Relaxed structures: GaAs0.75Sb0.25/In0.4375Ga0.5625As0.75Sb0.25 on In0.375Al0.625As(001)

Each layer is strained to the substrate's lattice, and an alloy is one quasirandom cell.

A superlattice of the two layers (As36Ga38In10Sb12), relaxed in r2SCAN:
96
Lattice="8.235 0 0 0 8.235 0 0 0 35.3848" pbc="T T T"
Ga 0.055 4.121 0.541
Ga 8.188 0.017 0.706
Ga 4.049 4.056 0.651
Ga 4.171 0.061 0.831
As 2.016 4.089 2.034
As 2.024 0.034 2.079
Sb 6.208 4.131 2.129
As 6.221 0.028 2.218
Ga 1.983 6.176 3.397
Ga 2.023 2.062 3.504
Ga 6.288 6.268 3.62
Ga 6.204 2.008 3.674
As 0.058 2.056 5.006
As 4.056 2.052 4.957
As 0.089 6.19 4.978
Sb 4.063 6.186 4.971
Ga 0.116 0.003 6.39
Ga 3.997 0.098 6.445
Ga 4.011 4.021 6.43
Ga 0.104 4.122 6.377
As 2.045 0.019 7.902
Sb 6.183 0.014 7.892
As 2.047 4.104 7.889
Sb 6.184 4.106 7.883
Ga 2.045 2.057 9.295
Ga 2.06 6.183 9.277
Ga 6.186 2.067 9.479
Ga 6.169 6.17 9.46
As 0.057 2.061 10.752
As 4.059 2.062 10.761
As 0.053 6.175 10.754
As 4.058 6.172 10.76
Ga 0.042 0.018 12.127
Ga 0.109 4.101 12.125
Ga 4.069 8.232 12.148
Ga 4 4.118 12.155
As 6.186 0.022 13.454
As 2.042 0.002 13.568
As 2.036 4.099 13.647
Sb 6.188 4.101 13.598
Ga 6.274 6.339 14.945
Ga 6.163 1.898 15.035
Ga 2.058 2.005 15.031
Ga 1.969 6.206 14.973
As 4.123 1.914 16.445
As 8.218 1.913 16.401
Sb 4.145 6.273 16.421
As 8.211 6.306 16.421
In 8.118 4.095 17.833
Ga 8.23 0.012 17.959
Ga 4.113 0.052 18.049
In 4.245 4.019 17.974
As 6.19 0.033 19.429
As 2.034 8.22 19.386
Sb 2.016 4.183 19.534
As 6.233 4.082 19.636
Ga 6.239 6.231 20.875
Ga 1.974 6.338 20.943
Ga 6.189 2.003 20.976
In 2.064 1.949 21.106
Sb 4.124 6.203 22.435
As 8.208 6.306 22.362
As 4.26 2.039 22.532
As 8.102 1.953 22.486
In 8.202 4.149 23.897
Ga 8.179 8.226 23.902
Ga 4.167 0.072 23.971
Ga 4.168 4.047 23.966
As 2.043 0.057 25.236
As 2.149 4.034 25.362
As 6.187 8.187 25.359
As 6.101 4.167 25.487
In 2.085 6.205 26.79
Ga 6.156 6.233 26.801
In 2.068 1.991 27.024
In 6.165 1.996 27.007
Sb 4.224 6.289 28.508
Sb 8.135 6.258 28.465
As 8.22 1.937 28.599
As 4.131 1.934 28.652
Ga 8.188 0.048 30.138
In 8.115 4.038 30.09
In 4.246 4.07 30.123
Ga 4.16 0.038 30.198
As 2.033 8.193 31.496
As 6.199 0.042 31.654
Sb 2.046 4.201 31.732
As 6.198 4.077 31.845
Ga 6.267 6.222 33.082
Ga 1.955 6.367 33.122
In 2.079 1.91 33.224
Ga 6.181 2.014 33.203
Sb 4.117 6.249 34.593
As 8.225 6.251 34.595
As 4.221 1.995 34.716
As 8.15 2.008 34.662
